Relaxed structures from a DFT study of a Ge dangling bond (backed by three Ge) near the interface of GeO2 on Ge(001)

They can include metastable forms and reference structures, such as a clean host or a free molecule. Learned potentials proposed many of the starting structures, and made any amorphous part.

A reaction's end (Ge124H7O63, charge -1), relaxed in HSE06:
194
Lattice="11.3532 0 0 0 11.3532 0 0.4811 -0.3806 28.5721" pbc="T T T"
O 5.002 4.86 0.14
H 4.33 9.297 0.067
O 5.812 0.556 0.57
O 8.579 8.244 0.815
O 3.16 2.836 0.851
H 11.159 5.432 1.028
Ge 7.21 1.36 1.323
Ge 2.025 7.43 1.295
Ge 9.763 9.481 1.332
Ge 1.967 1.658 1.451
Ge 4.279 4.036 1.528
Ge 10.188 4.367 1.539
Ge 3.854 9.169 1.498
Ge 7.453 7.12 1.665
Ge 0.192 8.394 2.666
Ge 3.044 11.18 2.714
Ge 8.601 11.191 2.667
Ge 0.178 2.751 2.766
Ge 5.912 2.783 2.834
Ge 2.939 5.636 2.761
Ge 5.731 8.355 2.865
Ge 8.739 5.597 3.031
Ge 10.07 1.262 4.098
Ge 4.484 1.253 4.164
Ge 1.549 4.196 4.203
Ge 1.52 9.876 4.155
Ge 7.183 9.857 4.181
Ge 7.259 4.163 4.319
Ge 4.395 6.908 4.285
Ge 10.215 7.045 4.274
Ge 3.02 2.723 5.539
Ge 8.708 2.687 5.607
Ge 2.96 8.422 5.584
Ge 8.675 8.455 5.575
Ge 0.11 11.251 5.597
Ge 5.812 5.54 5.715
Ge 0.199 5.582 5.693
Ge 5.849 11.253 5.665
Ge 1.57 1.329 6.972
Ge 10.102 4.134 7.037
Ge 7.272 7.021 7.014
Ge 4.399 9.817 7.024
Ge 10.065 9.842 7.05
Ge 7.284 1.306 7.062
Ge 4.395 4.097 7.071
Ge 1.608 7.003 7.077
Ge 2.976 -0.095 8.401
Ge 0.181 2.726 8.442
Ge 8.67 5.576 8.414
Ge 0.145 8.408 8.45
Ge 5.843 8.412 8.444
Ge 8.675 -0.105 8.497
Ge 5.846 2.707 8.467
Ge 3.01 5.562 8.485
Ge 7.262 4.171 9.841
Ge 1.587 9.831 9.835
Ge 4.395 1.292 9.852
Ge 10.124 1.315 9.882
Ge 1.581 4.135 9.892
Ge 4.452 6.983 9.883
Ge 10.075 6.976 9.86
Ge 7.238 9.825 9.899
Ge 8.697 2.777 11.243
Ge 0.192 -0.13 11.276
Ge 5.775 -0.123 11.289
Ge 3.017 2.714 11.303
Ge 5.852 5.546 11.298
Ge 11.496 5.562 11.275
Ge 3.029 8.442 11.258
Ge 8.666 8.388 11.297
Ge 7.204 1.384 12.581
Ge 1.598 7.003 12.622
Ge 1.634 1.242 12.712
Ge 4.431 4.14 12.739
Ge 10.101 4.152 12.727
Ge 7.232 6.978 12.723
Ge 10.123 9.81 12.686
Ge 4.384 9.834 12.783
Ge 8.597 -0.067 13.905
Ge 11.568 2.674 14.056
Ge 2.977 5.604 14.073
Ge 8.675 5.593 14.134
Ge 0.247 8.387 14.104
Ge 5.831 2.684 14.156
Ge 5.806 8.391 14.164
Ge 3.017 -0.098 14.291
Ge 10.063 1.238 15.348
Ge 7.227 9.943 15.404
Ge 1.641 4.095 15.456
Ge 7.261 4.147 15.536
Ge 10.181 6.963 15.515
Ge 4.277 7.038 15.6
Ge 4.606 1.18 15.727
Ge 1.588 9.756 15.71
Ge 9.147 8.947 16.5
Ge 10.903 10.74 16.675
Ge 8.961 2.88 16.766
Ge 11.364 5.262 16.832
Ge 5.64 5.451 16.836
Ge 3.365 3.002 16.863
Ge 6.358 0.078 17.168
O 10.111 4.103 17.282
Ge 3.028 8.444 17.295
O 4.481 4.258 17.467
O 6.423 6.38 18.138
O 8.47 8.766 18.14
H 0.62 5.664 18.156
O 10.845 0.106 18.314
O 8.507 2.16 18.323
O 2.521 2.486 18.34
Ge 4.858 9.81 18.309
O 2.158 7.438 18.572
O 3.94 11.022 19.249
O 10.74 7.45 19.336
O 6.73 3.868 19.539
Ge 9.247 8.338 19.627
O 5.548 8.718 19.565
Ge 6.389 7.205 19.678
O 1.147 9.71 19.693
Ge 8.243 3.009 19.805
Ge 1.015 7.975 19.783
Ge 11.11 10.749 19.868
Ge 2.601 2.958 20.007
O 9.609 4.011 20.197
O 3.846 4.144 20.277
O 1.11 3.75 20.419
O 7.994 7.417 20.392
O 9.772 9.784 20.468
Ge 5.505 4.409 20.677
Ge 3.946 0.225 20.874
O 11.497 0.678 20.948
O 5.651 6.132 20.868
O 2.835 1.555 21.011
O 8.021 1.913 21.144
O 5.546 0.758 21.318
Ge 10.963 3.882 21.279
O 1.267 7.555 21.465
H 7.236 10.167 21.748
O 3.501 10.263 21.923
H 7.929 10.399 21.882
Ge 6.554 1.934 22.089
O 10.926 5.386 22.118
O 5.889 3.552 22.155
O 10.713 2.716 22.544
Ge 11.251 1.068 22.62
O 5.643 8.387 22.58
Ge 0.437 6.722 22.763
Ge 4.416 9.505 23.182
O 10.082 -0.028 23.255
O 3.388 2.853 23.612
O 10.448 7.536 23.593
O 1.285 0.982 23.679
O 6.96 1.544 23.725
O 7.695 6.421 23.697
Ge 6.103 7.166 23.765
O 1.703 6.277 23.887
H 3.888 3.581 23.991
O 4.661 6.142 23.98
O 3.236 8.634 24.127
O 5.062 10.802 24.155
Ge 6.572 0.128 24.645
Ge 2.089 2.236 24.584
Ge 9.234 6.721 24.583
Ge 3.18 6.947 24.555
O 7.946 10.407 24.677
Ge 9.556 -0.259 24.908
O 0.976 3.535 24.899
O 10.027 5.254 25.12
O 6.039 8.222 25.166
O 10.482 9.801 25.6
H 9.575 1.013 25.731
O 2.789 1.519 26.012
Ge 11.226 4.316 25.979
O 8.73 7.636 25.999
O 6.4 0.694 26.291
O 3.069 6.711 26.285
Ge 7.098 8.018 26.516
O 1.701 10.206 26.502
O 10.368 3.026 26.802
Ge 11.536 9.462 26.916
O 0.47 7.752 26.957
Ge 2.659 0.17 27.086
O 0.842 5.122 27.199
O 6.418 6.613 27.284
Ge 1.735 6.628 27.436
O 6.887 9.458 27.479
O 4.197 10.797 27.478
Ge 5.936 10.945 27.548
O 8.103 4.337 27.689
Ge 9.357 3.229 28.227
Ge 6.948 5.422 28.448
O 10.827 9.927 28.447
O 1.789 0.681 28.508
O 8.627 1.656 28.552
